Relaxed structures from a DFT study of Re on B's site in free-standing monolayer h-BN

They can include metastable forms and reference structures, such as a clean host or a free molecule. Learned potentials proposed many of the starting structures, and made any amorphous part.

A slab (B80N81Re, charge +2, net moment 2 μB), relaxed in r2SCAN+rVV10:
162
Lattice="22.4948 0 0 -11.2474 19.4811 0 0 0 16" pbc="T T F"
N -4.999 10.101 7.046
N -2.5 10.101 7.039
N 0 10.1 7.04
N 2.5 10.101 7.04
N 5 10.101 7.047
B -3.75 10.822 7.039
B -1.25 10.823 7.031
B 1.251 10.822 7.032
B 3.75 10.822 7.039
N -3.749 12.265 7.041
N -1.25 12.266 7.023
N 1.25 12.266 7.023
N 3.75 12.265 7.04
B -2.499 12.986 7.033
B 0 12.987 7.021
B 2.5 12.987 7.032
N -2.5 14.431 7.042
N 0 14.431 7.023
N 2.5 14.431 7.041
B -1.249 15.153 7.033
B 1.25 15.152 7.032
N -1.249 16.595 7.042
N 1.25 16.595 7.041
B 0 17.317 7.04
N 0 18.76 7.047
B 7.507 0.002 7.14
B 10 0.002 7.062
B 12.496 0.001 7.061
B 14.988 0.003 7.138
N 7.499 1.444 7.145
N 9.998 1.444 7.066
N 12.497 1.444 7.066
N 14.997 1.445 7.144
B 8.751 2.166 7.095
B 11.247 2.166 7.06
B 13.745 2.167 7.095
N 8.748 3.608 7.088
N 11.248 3.608 7.059
N 13.747 3.608 7.088
B 7.501 4.331 7.115
B 9.999 4.33 7.065
B 12.496 4.329 7.065
B 14.993 4.331 7.115
N 5 5.771 7.143
N 7.499 5.772 7.088
N 9.998 5.772 7.059
N 12.497 5.772 7.059
N 14.996 5.772 7.088
N 17.495 5.771 7.143
B 3.755 6.499 7.137
B 6.252 6.494 7.095
B 8.75 6.493 7.065
B 11.247 6.494 7.055
B 13.746 6.494 7.065
B 16.244 6.494 7.095
B 18.739 6.5 7.137
N -3.751 7.938 7.08
N -1.25 7.937 7.098
N 1.251 7.937 7.099
N 3.751 7.937 7.081
N 6.25 7.936 7.065
N 8.749 7.936 7.059
N 11.248 7.936 7.059
N 13.746 7.936 7.059
N 16.245 7.936 7.065
B -5.001 8.659 7.06
B -2.501 8.659 7.069
B 0 8.66 7.076
B 2.502 8.66 7.07
B 5.002 8.658 7.061
B 7.499 8.658 7.06
B 9.999 8.657 7.065
B 12.497 8.656 7.065
B 14.995 8.657 7.059
N 7.5 10.101 7.066
N 9.999 10.101 7.088
N 12.497 10.1 7.088
N 14.996 10.101 7.065
B -6.249 10.819 7.061
B 6.25 10.821 7.061
B 8.749 10.82 7.095
B 11.247 10.819 7.115
B 13.747 10.82 7.095
N -6.248 12.263 7.083
N 6.249 12.264 7.082
N 8.75 12.265 7.144
N 13.746 12.265 7.145
B -4.998 12.985 7.072
B 4.999 12.984 7.071
B 7.496 12.979 7.138
B 14.999 12.978 7.14
N -4.999 14.429 7.103
N 4.999 14.43 7.099
B -3.748 15.151 7.08
B 3.747 15.151 7.077
N -3.748 16.595 7.103
N 3.749 16.595 7.099
B -2.496 17.317 7.073
B 2.498 17.318 7.07
N -2.497 18.76 7.084
N 2.498 18.761 7.081
B 6.256 2.169 7.216
B 16.239 2.169 7.217
N 6.25 3.608 7.182
N 16.244 3.609 7.184
B 5.006 4.332 7.214
B 17.489 4.333 7.216
N -2.504 5.779 7.202
N 0 5.777 7.24
N 2.504 5.778 7.202
B -1.253 6.501 7.178
B 1.253 6.5 7.177
N 11.248 12.264 7.183
B 9.999 12.979 7.216
B 12.497 12.979 7.217
N -7.495 14.423 7.207
N 7.496 14.424 7.203
B -6.243 15.144 7.183
B 6.245 15.146 7.178
N -6.243 16.592 7.248
N 6.245 16.593 7.24
B -4.99 17.316 7.183
B 4.991 17.316 7.178
N -4.991 18.76 7.206
N 4.991 18.76 7.203
B 5.027 0.003 7.332
B 17.469 0.004 7.33
N 5.002 1.445 7.337
N 17.493 1.446 7.338
N 3.753 3.608 7.335
N 18.742 3.609 7.338
B 2.516 4.35 7.328
B 19.978 4.351 7.33
N 9.999 14.427 7.336
N 12.497 14.426 7.339
B 8.738 15.126 7.329
B 13.758 15.126 7.334
B 3.765 2.174 7.449
B -0.001 4.355 7.401
B -7.475 17.303 7.409
B 7.476 17.304 7.4
B 18.729 2.174 7.452
N -1.263 3.637 7.475
N 1.262 3.635 7.471
B 11.248 15.133 7.45
N -8.728 16.569 7.481
N 8.73 16.57 7.47
N -7.466 18.755 7.478
N 7.467 18.756 7.473
N 2.509 1.448 7.701
N 19.985 1.449 7.707
B 1.292 2.24 7.747
N 11.248 16.584 7.703
B 9.953 17.242 7.746
B 2.588 -0.002 7.752
B 19.906 -0.001 7.752
B -1.293 2.243 7.754
B -9.951 17.239 7.755
N 0 1.643 8.105
N -9.823 18.659 8.111
N 9.825 18.66 8.101
Re -0.002 0 8.979

A slab (B80N81Re, charge +2), relaxed in r2SCAN+rVV10:
162
Lattice="22.4948 0 0 -11.2474 19.4811 0 0 0 16" pbc="T T F"
N 9.998 5.772 7.143
N 12.497 5.772 7.149
B 11.247 6.493 7.137
N 8.749 7.936 7.147
N 11.247 7.936 7.139
N -3.75 12.265 7.149
N -1.25 12.265 7.129
N 1.25 12.266 7.134
B -2.499 12.986 7.14
B 0 12.987 7.127
B 2.499 12.986 7.15
N 0 14.431 7.127
B -1.248 15.153 7.14
B 1.249 15.153 7.147
B 10.003 0.004 7.176
B 12.493 0.004 7.186
N 9.998 1.446 7.176
N 12.497 1.446 7.186
B 8.755 2.17 7.212
B 11.248 2.169 7.168
B 13.74 2.17 7.23
N 8.749 3.609 7.195
N 11.248 3.609 7.157
N 13.746 3.609 7.211
B 7.507 4.334 7.235
B 10 4.332 7.159
B 12.495 4.332 7.167
N 7.5 5.772 7.196
N 14.994 5.772 7.21
B 6.257 6.497 7.219
B 8.752 6.494 7.156
B 13.743 6.494 7.164
B 16.238 6.497 7.23
N -3.753 7.939 7.232
N 3.753 7.939 7.23
N 6.251 7.936 7.178
N 13.746 7.935 7.15
N 16.244 7.935 7.182
B -2.504 8.663 7.222
B 0 8.664 7.244
B 2.504 8.663 7.223
B 5.005 8.66 7.186
B 7.502 8.656 7.16
B 9.999 8.654 7.152
B 12.496 8.654 7.152
B 14.993 8.656 7.161
B 17.49 8.66 7.185
N -5 10.1 7.157
N -2.501 10.1 7.165
N 0 10.1 7.175
N 2.501 10.101 7.17
N 5 10.1 7.164
N 7.5 10.1 7.172
N 9.999 10.099 7.188
N 12.496 10.099 7.187
N 14.995 10.099 7.168
B -3.751 10.821 7.153
B -1.251 10.824 7.153
B 1.251 10.824 7.157
B 3.751 10.822 7.161
B 6.25 10.816 7.178
B 8.749 10.814 7.209
B 11.247 10.812 7.226
B 13.745 10.814 7.204
B 16.245 10.816 7.17
N -6.248 12.261 7.201
N 3.75 12.265 7.162
N 6.248 12.261 7.215
B -4.997 12.98 7.192
B 4.997 12.981 7.207
N -4.999 14.429 7.239
N -2.501 14.431 7.151
N 2.501 14.431 7.164
B -3.745 15.149 7.208
B 3.744 15.149 7.226
N -3.748 16.596 7.242
N -1.25 16.597 7.152
N 1.25 16.597 7.16
B -2.493 17.319 7.196
B 0 17.319 7.153
B 2.493 17.319 7.212
N -2.495 18.762 7.207
N 0 18.762 7.161
N 2.496 18.762 7.226
B 7.517 0.006 7.285
B 14.978 0.006 7.31
N 7.501 1.447 7.285
N 14.994 1.447 7.31
N 6.253 3.611 7.334
B 14.988 4.334 7.253
N 5.003 5.773 7.301
N 17.492 5.773 7.314
B 3.764 6.508 7.311
B 18.731 6.508 7.319
N -1.251 7.938 7.281
N 1.251 7.938 7.281
N 8.75 12.262 7.286
N 11.247 12.26 7.325
N 13.745 12.261 7.278
B 7.494 12.968 7.293
B 15.001 12.968 7.279
N 4.999 14.429 7.259
N 3.748 16.596 7.263
B 6.266 2.175 7.38
B 16.228 2.175 7.407
N 16.241 3.611 7.358
B 5.017 4.34 7.391
B 17.478 4.34 7.411
N -2.509 5.787 7.427
N 2.509 5.787 7.419
B -1.258 6.512 7.4
B 1.258 6.512 7.397
B 9.998 12.966 7.378
B 12.497 12.966 7.373
N -7.492 14.415 7.378
N 7.491 14.415 7.396
B -6.238 15.136 7.352
B 6.238 15.136 7.374
N -6.24 16.59 7.446
B -4.98 17.315 7.354
B 4.979 17.315 7.38
N -4.983 18.761 7.381
N 4.982 18.761 7.41
B 5.053 0.009 7.545
N 5.01 1.449 7.544
N 0 5.784 7.495
N 9.997 14.417 7.545
N 12.498 14.417 7.538
B 13.766 15.099 7.542
N 6.239 16.589 7.471
B 17.441 0.009 7.574
N 17.484 1.449 7.572
N 3.76 3.615 7.559
N 18.735 3.615 7.579
B 2.536 4.372 7.575
B 19.959 4.372 7.587
B 8.729 15.099 7.556
B 3.786 2.185 7.687
B 18.709 2.186 7.71
B 0 4.381 7.697
B 11.248 15.108 7.678
N -8.715 16.547 7.74
B -7.455 17.291 7.653
B 7.455 17.29 7.677
N -7.441 18.754 7.741
N -1.274 3.661 7.783
N 1.275 3.66 7.775
N 8.715 16.547 7.757
N 7.441 18.754 7.768
B 2.654 0.01 8.046
N 2.524 1.455 7.985
N 19.973 1.455 8.003
N 11.248 16.567 7.977
B 12.564 17.176 8.043
B 19.843 0.01 8.066
B 1.338 2.29 8.065
B 21.159 2.291 8.074
B 9.932 17.176 8.053
N -9.749 18.614 8.444
N 0.002 1.725 8.465
N 9.753 18.614 8.458
Re -11.244 19.476 8.873

A slab (B80N81Re, net moment 2 μB), relaxed in r2SCAN+rVV10:
162
Lattice="22.4948 0 0 -11.2474 19.4811 0 0 0 16" pbc="T T F"
Re 0.001 0.001 6.903
N 0.001 1.704 7.717
N -9.771 18.63 7.713
N 9.772 18.629 7.71
B -1.274 2.249 8.118
B 1.275 2.248 8.121
B -9.937 17.253 8.115
B 9.938 17.253 8.113
B -8.662 19.461 8.118
B 8.663 19.461 8.113
N 2.508 1.448 8.186
N 19.988 1.448 8.181
N 11.248 16.586 8.18
B 3.748 2.164 8.473
B 18.747 2.164 8.466
N -1.263 3.644 8.475
N 1.263 3.644 8.477
B 11.248 15.153 8.466
N -8.722 16.565 8.471
N 8.723 16.565 8.467
N -7.459 18.752 8.473
N 7.459 18.752 8.466
B 5.019 0 8.635
B 17.476 -0.001 8.627
N 4.999 1.444 8.611
N 17.496 1.444 8.602
N 3.75 3.607 8.614
N 18.745 3.607 8.606
B -2.509 4.346 8.635
B 2.509 4.346 8.64
B 0 4.351 8.566
N 9.999 14.43 8.605
N 12.496 14.43 8.606
B -8.738 15.135 8.632
B 8.738 15.135 8.63
B -7.478 17.305 8.561
B 7.479 17.305 8.556
B 6.246 2.165 8.749
B 16.249 2.165 8.74
B 17.497 4.326 8.743
B 9.999 12.99 8.745
B 12.496 12.99 8.744
N 7.496 1.444 8.842
N 14.999 1.444 8.834
N 6.248 3.607 8.784
N 16.247 3.607 8.774
B 4.998 4.326 8.752
N -2.503 5.778 8.801
N 0 5.779 8.771
N 2.503 5.778 8.806
N 4.998 5.769 8.85
N 17.497 5.769 8.841
B -1.251 6.497 8.846
B 1.251 6.497 8.849
N 8.75 12.268 8.842
N 11.248 12.267 8.778
N 13.745 12.268 8.841
N -7.495 14.424 8.797
N 7.495 14.424 8.795
B -6.246 15.149 8.841
B 6.246 15.149 8.838
N -6.242 16.591 8.764
N 6.242 16.591 8.759
B -4.995 17.316 8.841
B 4.995 17.316 8.835
N -4.991 18.759 8.799
N 4.991 18.759 8.791
B 7.502 0.001 8.867
B 14.993 0.001 8.86
N 9.997 1.444 8.94
N 12.498 1.444 8.937
B 8.746 2.165 8.895
B 11.248 2.165 8.938
B 13.749 2.165 8.889
N 8.747 3.608 8.895
N 11.248 3.608 8.929
N 13.748 3.608 8.888
B 7.497 4.328 8.862
B 9.997 4.329 8.92
B 12.498 4.329 8.917
B 14.998 4.328 8.854
N 7.498 5.771 8.899
N 9.998 5.772 8.927
N 12.497 5.772 8.924
N 14.997 5.771 8.891
B -3.752 6.496 8.869
B 3.752 6.496 8.876
B 6.248 6.491 8.903
B 8.748 6.493 8.924
B 11.248 6.494 8.929
B 13.747 6.493 8.918
B 16.247 6.491 8.894
N 8.748 7.937 8.936
N 11.248 7.937 8.927
N 13.747 7.936 8.931
N 16.246 7.935 8.942
B 7.499 8.658 8.948
B 9.998 8.659 8.923
B 12.497 8.659 8.92
B 14.996 8.658 8.942
N 7.5 10.102 8.948
N 9.998 10.102 8.896
N 12.497 10.102 8.894
N 14.995 10.102 8.943
B 8.749 10.825 8.898
B 11.248 10.824 8.859
B 13.746 10.824 8.895
B -7.497 12.984 8.867
B 7.498 12.984 8.867
N 3.749 16.595 8.949
N 2.499 18.761 8.945
B 9.998 0.001 8.965
B 12.497 0.001 8.962
N -3.75 7.936 8.955
N -1.25 7.936 8.96
N 1.25 7.936 8.963
N 3.751 7.936 8.962
N 6.249 7.935 8.951
B -5 8.658 8.97
B -2.5 8.657 8.991
B 0 8.657 8.998
B 2.5 8.657 8.996
B 5 8.658 8.977
N -5 10.1 9.003
N -2.5 10.1 9.046
N 2.5 10.1 9.05
N 5 10.1 9.008
B -6.249 10.822 8.969
B -3.75 10.822 9.035
B 3.75 10.822 9.039
B 6.25 10.822 8.974
N -6.249 12.265 8.953
N -3.751 12.266 9.044
N 3.751 12.266 9.046
N 6.25 12.265 8.955
B -5 12.987 8.987
B 5 12.987 8.988
N -4.999 14.43 8.954
N 5 14.43 8.952
B -3.75 15.152 8.991
B 3.75 15.152 8.988
N -3.749 16.595 8.953
N -1.25 16.596 9.04
N 1.25 16.596 9.038
B -2.499 17.317 8.985
B 0 17.318 9.028
B 2.5 17.317 8.981
N -2.499 18.761 8.95
N 0 18.761 8.996
N 0 10.1 9.062
B -1.25 10.822 9.071
B 1.25 10.822 9.073
N -1.25 12.265 9.093
N 1.25 12.265 9.094
B -2.5 12.987 9.069
B 0 12.987 9.097
B 2.501 12.987 9.069
N -2.501 14.431 9.056
N 0 14.431 9.09
N 2.501 14.431 9.055
B -1.25 15.153 9.066
B 1.25 15.153 9.065

A slab (B80N81Re, net moment 4 μB), relaxed in r2SCAN+rVV10:
162
Lattice="22.4948 0 0 -11.2474 19.4811 0 0 0 16" pbc="T T F"
Re 0.094 0.055 6.899
N -0.014 1.647 7.931
N -9.828 18.645 7.93
N 9.886 18.695 8.072
N 2.502 1.444 8.343
B -1.281 2.22 8.323
B 1.269 2.228 8.271
B -9.965 17.261 8.322
B -8.683 19.466 8.27
N 19.984 1.451 8.377
N 11.248 16.581 8.376
B 9.965 17.299 8.359
B 8.717 19.462 8.359
B 3.747 2.163 8.586
B 18.744 2.165 8.62
N -1.259 3.631 8.626
N 1.259 3.633 8.584
B 11.247 15.15 8.619
N -8.733 16.575 8.625
N 8.737 16.579 8.628
N -7.471 18.754 8.582
N 7.479 18.758 8.628
B 5.013 0 8.719
B 17.488 -0.001 8.749
N 4.998 1.443 8.701
N 17.495 1.445 8.735
N 3.749 3.606 8.701
N 18.744 3.609 8.74
B -0.001 4.344 8.676
B 2.507 4.341 8.719
N 9.999 14.429 8.733
N 12.497 14.428 8.739
B 8.744 15.145 8.747
B -7.486 17.308 8.676
B 7.492 17.313 8.697
B 6.246 2.164 8.819
B 16.248 2.164 8.85
N 6.247 3.607 8.85
B -2.507 4.34 8.761
B 4.998 4.327 8.818
N 0 5.776 8.843
B 9.999 12.989 8.847
B -8.742 15.14 8.76
N -6.245 16.593 8.843
N 6.247 16.594 8.847
B 7.501 0 8.918
B 14.996 0 8.931
N 7.496 1.443 8.9
N 14.998 1.444 8.921
N 16.246 3.608 8.883
B 7.497 4.328 8.921
B 14.997 4.328 8.949
B 17.496 4.328 8.857
N -2.502 5.776 8.892
N 2.502 5.776 8.857
N 4.998 5.769 8.897
N 17.496 5.771 8.938
B -1.251 6.496 8.917
B 1.251 6.496 8.897
B 3.751 6.495 8.915
B 6.248 6.492 8.947
B 11.247 10.823 8.945
N 8.749 12.267 8.918
N 11.248 12.266 8.88
N 13.746 12.267 8.936
B 7.498 12.987 8.929
B 12.496 12.988 8.854
N -7.496 14.426 8.891
N 7.497 14.427 8.871
B -6.247 15.15 8.916
B 6.249 15.152 8.903
B -4.996 17.316 8.898
B 4.999 17.316 8.904
N -4.994 18.759 8.858
N 4.996 18.76 8.873
B 9.998 0 9.004
B 12.498 0 9.008
N 9.996 1.443 8.99
N 12.498 1.443 8.997
B 8.746 2.164 8.951
B 11.247 2.164 8.997
B 13.748 2.164 8.966
N 8.747 3.607 8.954
N 11.247 3.607 8.995
N 13.747 3.607 8.972
B 9.997 4.329 8.983
B 12.497 4.329 8.992
N 7.497 5.771 8.952
N 9.997 5.772 8.99
N 12.497 5.772 9
N 14.997 5.771 8.981
B -3.751 6.495 8.953
B 8.747 6.493 8.98
B 11.247 6.493 8.999
B 13.747 6.493 9.001
B 16.247 6.492 8.983
N -3.75 7.937 9.02
N -1.25 7.936 9.005
N 1.25 7.936 8.988
N 3.75 7.937 8.984
N 6.248 7.935 8.986
N 8.748 7.936 8.991
N 11.247 7.936 8.998
N 13.747 7.936 9.011
N 16.246 7.936 9.021
B -5 8.658 9.037
B -2.5 8.658 9.038
B 0 8.658 9.025
B 2.5 8.658 9.012
B 5 8.658 9.001
B 7.498 8.658 8.992
B 9.998 8.658 8.989
B 12.497 8.658 8.999
B 14.996 8.658 9.02
N 5 10.101 9.026
N 7.499 10.101 8.992
N 9.998 10.101 8.968
N 12.497 10.102 8.978
N 14.996 10.101 9.02
B -6.249 10.822 9.036
B 3.75 10.823 9.047
B 6.249 10.823 9.005
B 8.749 10.824 8.962
B 13.746 10.823 8.981
N -6.249 12.265 9.019
N 6.249 12.265 8.99
B -7.498 12.985 8.952
B -4.999 12.987 9.038
B 5 12.988 9.012
N -4.999 14.43 9.005
N 5 14.431 8.987
B -3.749 15.152 9.025
B 3.75 15.152 9.014
N -3.749 16.595 8.99
N 3.75 16.595 8.987
B -2.499 17.317 9.013
B 0.001 17.317 9.048
B 2.501 17.317 9.013
N -2.499 18.76 8.987
N 0 18.76 9.028
N 2.5 18.76 8.993
N -4.999 10.101 9.06
N -2.5 10.1 9.079
N 0 10.1 9.074
N 2.5 10.101 9.055
B -3.75 10.822 9.076
B -1.25 10.822 9.088
B 1.25 10.822 9.076
N -3.75 12.266 9.079
N -1.25 12.266 9.101
N 1.25 12.266 9.091
N 3.75 12.266 9.053
B -2.5 12.987 9.088
B 0 12.987 9.096
B 2.501 12.988 9.071
N -2.5 14.431 9.073
N 0 14.431 9.089
N 2.501 14.431 9.06
B -1.25 15.152 9.075
B 1.251 15.152 9.07
N -1.25 16.596 9.055
N 1.25 16.596 9.052

A slab (B80N81Re, charge +1, net moment 3 μB), relaxed in r2SCAN+rVV10:
162
Lattice="22.4948 0 0 -11.2474 19.4811 0 0 0 16" pbc="T T F"
B 9.999 0.002 7.024
B 12.496 0.002 6.994
N 9.996 1.444 7.009
N 12.498 1.445 6.985
B 11.247 2.166 6.981
B 13.746 2.167 7.018
N 8.747 3.608 7.035
N 11.247 3.608 6.967
N 13.748 3.608 7.006
B 9.998 4.33 6.983
B 12.497 4.33 6.972
N 7.498 5.771 7.047
N 9.997 5.772 6.968
N 12.498 5.772 6.964
N 14.997 5.772 7.031
B 8.749 6.493 6.994
B 11.248 6.494 6.961
B 13.746 6.494 6.99
N 6.249 7.935 7.042
N 8.749 7.936 6.986
N 11.248 7.937 6.97
N 13.747 7.937 6.994
B 7.5 8.657 7.01
B 9.999 8.657 6.987
B 12.497 8.657 6.994
B 14.996 8.657 7.03
N 5 10.1 7.035
N 7.5 10.101 7.018
N 9.999 10.102 7.024
N 12.497 10.102 7.038
B 3.751 10.822 7.041
B 6.25 10.82 7.03
B 8.75 10.82 7.044
N 1.251 12.266 7.037
N 3.751 12.266 7.028
N 6.25 12.264 7.05
B 0.001 12.988 7.041
B 2.5 12.987 7.025
B 4.999 12.985 7.045
N 0.001 14.431 7.024
N 2.501 14.431 7.016
B -1.249 15.152 7.045
B 1.25 15.152 7.011
B 3.748 15.151 7.043
N -1.25 16.596 7.036
N 1.25 16.596 7.001
B 0 17.318 7.007
B 2.498 17.318 7.02
N 0 18.761 6.995
N 2.499 18.761 7.019
B 14.99 0.003 7.082
N 7.497 1.445 7.149
N 14.999 1.445 7.083
B 8.749 2.167 7.059
N 16.246 3.608 7.149
B 7.501 4.33 7.088
B 14.994 4.331 7.056
B 6.251 6.494 7.083
B 16.244 6.494 7.075
N -3.75 7.938 7.128
N 3.751 7.937 7.116
N 16.246 7.936 7.056
B -5.001 8.659 7.086
B -2.501 8.661 7.132
B 0.001 8.662 7.147
B 2.502 8.661 7.118
B 5.002 8.659 7.061
N -4.999 10.101 7.082
N -2.499 10.101 7.098
N 0.001 10.101 7.096
N 2.501 10.101 7.069
N 14.996 10.101 7.057
B -6.249 10.82 7.084
B -3.749 10.823 7.089
B -1.249 10.824 7.085
B 1.251 10.823 7.067
B 11.248 10.819 7.068
B 13.746 10.82 7.078
N -6.248 12.264 7.123
N -3.749 12.266 7.093
N -1.249 12.266 7.064
N 8.751 12.266 7.107
B -4.997 12.984 7.124
B -2.498 12.987 7.078
B 7.497 12.979 7.106
N -2.499 14.431 7.079
N 5.001 14.43 7.068
B 6.245 15.146 7.149
B -3.746 15.151 7.127
N -3.748 16.596 7.143
N 3.75 16.596 7.055
B -2.497 17.318 7.084
B 4.992 17.316 7.14
N -2.498 18.761 7.08
B 7.507 0.003 7.158
B 6.255 2.169 7.245
B 16.241 2.169 7.18
N 6.25 3.608 7.198
B 17.489 4.332 7.217
N 5 5.771 7.172
N 17.495 5.771 7.152
B 3.756 6.5 7.187
B 18.739 6.5 7.179
N -1.25 7.938 7.174
N 1.251 7.938 7.171
N 11.248 12.265 7.161
N 13.746 12.265 7.154
B 9.999 12.98 7.195
B 12.497 12.979 7.222
B 14.999 12.978 7.175
N -4.998 14.43 7.16
N 7.497 14.424 7.177
B -6.242 15.145 7.242
N 6.245 16.593 7.214
B -4.989 17.315 7.236
N 4.993 18.761 7.161
B 17.47 0.004 7.31
N 17.493 1.446 7.326
B 5.007 4.332 7.256
N -2.504 5.779 7.265
N 0 5.779 7.328
N 2.505 5.779 7.279
B -1.253 6.503 7.255
B 1.254 6.503 7.259
N -7.494 14.423 7.258
N 9.999 14.426 7.337
B 8.738 15.127 7.32
N -6.242 16.592 7.312
N -4.991 18.761 7.255
B 5.027 0.003 7.394
N 5.003 1.446 7.399
N 3.754 3.609 7.408
N 18.741 3.609 7.366
B 2.517 4.351 7.409
B 19.978 4.351 7.384
N 12.496 14.425 7.368
B 13.757 15.126 7.38
B 7.476 17.303 7.392
B 3.766 2.174 7.525
B 18.728 2.173 7.47
N -1.264 3.638 7.543
B 0 4.356 7.485
B 11.247 15.133 7.475
N -8.729 16.568 7.536
N 8.728 16.569 7.474
B -7.475 17.303 7.474
N -7.465 18.755 7.549
N 7.466 18.755 7.47
N 1.262 3.638 7.559
N 19.981 1.447 7.741
N 11.245 16.581 7.743
N 2.51 1.448 7.786
B -1.294 2.239 7.81
B 1.29 2.24 7.831
B -9.954 17.24 7.807
B 9.948 17.24 7.775
B -8.662 19.477 7.827
B 8.657 19.476 7.773
N 9.815 18.654 8.134
N -0.005 1.641 8.169
N -9.827 18.655 8.167
Re 11.231 19.47 9.039

A slab (B80N81Re, charge +1, net moment 3 μB), relaxed in HSE06:
162
Lattice="22.4557 0 0 -11.2278 19.4472 0 0 0 16" pbc="T T F"
B 9.982 0.002 7.031
B 12.474 0.002 7.014
N 9.979 1.442 7.025
N 12.476 1.442 7.01
B 11.227 2.163 7.005
B 13.721 2.163 7.042
N 8.732 3.602 7.05
N 11.228 3.602 6.995
N 13.723 3.602 7.03
B 9.981 4.322 7.008
B 12.474 4.323 6.999
N 9.98 5.762 6.995
N 12.475 5.762 6.99
N 14.97 5.761 7.045
B 8.734 6.482 7.015
B 11.228 6.482 6.988
B 13.721 6.482 7.01
N 6.238 7.921 7.044
N 8.733 7.922 7.007
N 11.228 7.923 6.995
N 13.722 7.922 7.01
N 16.217 7.922 7.05
B 7.487 8.642 7.023
B 9.981 8.642 7.01
B 12.475 8.642 7.013
B 14.969 8.642 7.032
N 2.496 10.083 7.044
N 4.991 10.083 7.03
N 7.487 10.083 7.03
N 9.981 10.083 7.043
N 14.969 10.083 7.05
B -1.248 10.804 7.046
B 1.248 10.804 7.037
B 3.743 10.803 7.028
B 6.238 10.801 7.034
N -1.248 12.244 7.028
N 1.248 12.244 7.015
N 3.744 12.244 7.02
B -2.495 12.964 7.041
B 0 12.965 7.015
B 2.495 12.964 7.014
B 4.99 12.962 7.045
N -2.496 14.406 7.046
N 0 14.406 7.008
N 2.496 14.406 7.013
B -1.247 15.126 7.024
B 1.247 15.126 7.006
B 3.741 15.125 7.047
N -1.248 16.567 7.025
N 1.248 16.567 7.006
B 0 17.287 7.01
B 2.493 17.287 7.032
N 0 18.728 7.008
N 2.494 18.728 7.037
B 7.493 0.003 7.141
B 14.963 0.003 7.099
N 7.484 1.442 7.14
N 14.972 1.442 7.101
B 8.734 2.163 7.067
B 7.488 4.323 7.093
B 14.967 4.323 7.071
N 7.485 5.761 7.057
N 17.464 5.761 7.14
B 6.24 6.482 7.081
B 16.215 6.483 7.074
N -3.745 7.924 7.096
N -1.248 7.923 7.131
N 1.248 7.923 7.129
N 3.744 7.923 7.092
B -2.497 8.645 7.093
B 0 8.646 7.104
B 2.497 8.645 7.086
B 4.993 8.643 7.052
B 17.463 8.644 7.063
N -4.991 10.083 7.053
N -2.496 10.083 7.059
N 0 10.083 7.057
N 12.475 10.083 7.05
B -3.744 10.803 7.053
B 8.734 10.801 7.058
B 11.228 10.8 7.08
B 13.722 10.801 7.075
B 16.217 10.801 7.062
N -6.238 12.242 7.092
N -3.744 12.244 7.054
N 6.238 12.243 7.055
N 8.735 12.244 7.116
N 13.721 12.244 7.14
B -4.99 12.962 7.087
B 7.484 12.956 7.113
B 14.972 12.956 7.148
N -4.991 14.405 7.12
N 4.991 14.405 7.072
B -3.741 15.124 7.091
N -3.743 16.567 7.113
N 3.743 16.567 7.065
B -2.493 17.287 7.067
B 4.983 17.286 7.149
N -2.494 18.728 7.071
B 6.244 2.165 7.226
B 16.212 2.165 7.187
N 6.239 3.602 7.185
N 16.217 3.602 7.155
B 4.997 4.325 7.232
B 17.458 4.324 7.208
N -2.5 5.768 7.228
N 2.5 5.768 7.237
N 4.991 5.76 7.153
B -1.251 6.49 7.212
B 1.251 6.49 7.215
B 3.749 6.488 7.158
B 18.706 6.488 7.151
N 11.228 12.243 7.163
B 9.981 12.957 7.197
B 12.474 12.957 7.211
N -7.482 14.398 7.223
N 7.483 14.399 7.181
B -6.233 15.118 7.203
B 6.233 15.119 7.154
N 6.234 16.564 7.219
B -4.982 17.285 7.201
N -4.983 18.728 7.224
N 4.984 18.728 7.172
B 17.44 0.003 7.31
N 17.463 1.443 7.323
N 18.709 3.602 7.345
N 0 5.768 7.282
N 9.981 14.401 7.33
N 12.474 14.401 7.346
B 8.723 15.101 7.316
B 13.733 15.1 7.347
N -6.233 16.563 7.271
B 5.016 0.003 7.358
N 4.993 1.443 7.366
N 3.747 3.602 7.371
B -0.001 4.347 7.439
B 2.511 4.343 7.367
B 19.944 4.342 7.351
B -7.463 17.273 7.432
B 7.463 17.273 7.387
B 3.758 2.169 7.487
B 18.697 2.169 7.454
N -1.261 3.63 7.503
N 1.26 3.63 7.513
B 11.227 15.107 7.457
N -8.715 16.54 7.498
N 8.714 16.541 7.465
N -7.454 18.723 7.507
N 7.454 18.723 7.462
N 2.505 1.446 7.744
N 19.949 1.445 7.717
N 11.226 16.553 7.718
B -1.29 2.235 7.775
B 1.287 2.236 7.788
B -9.937 17.212 7.774
B 9.933 17.212 7.756
B -8.648 19.443 7.786
B 8.645 19.442 7.755
N -0.003 1.638 8.136
N -9.811 18.624 8.134
N 9.803 18.624 8.116
Re 11.219 19.441 9.012
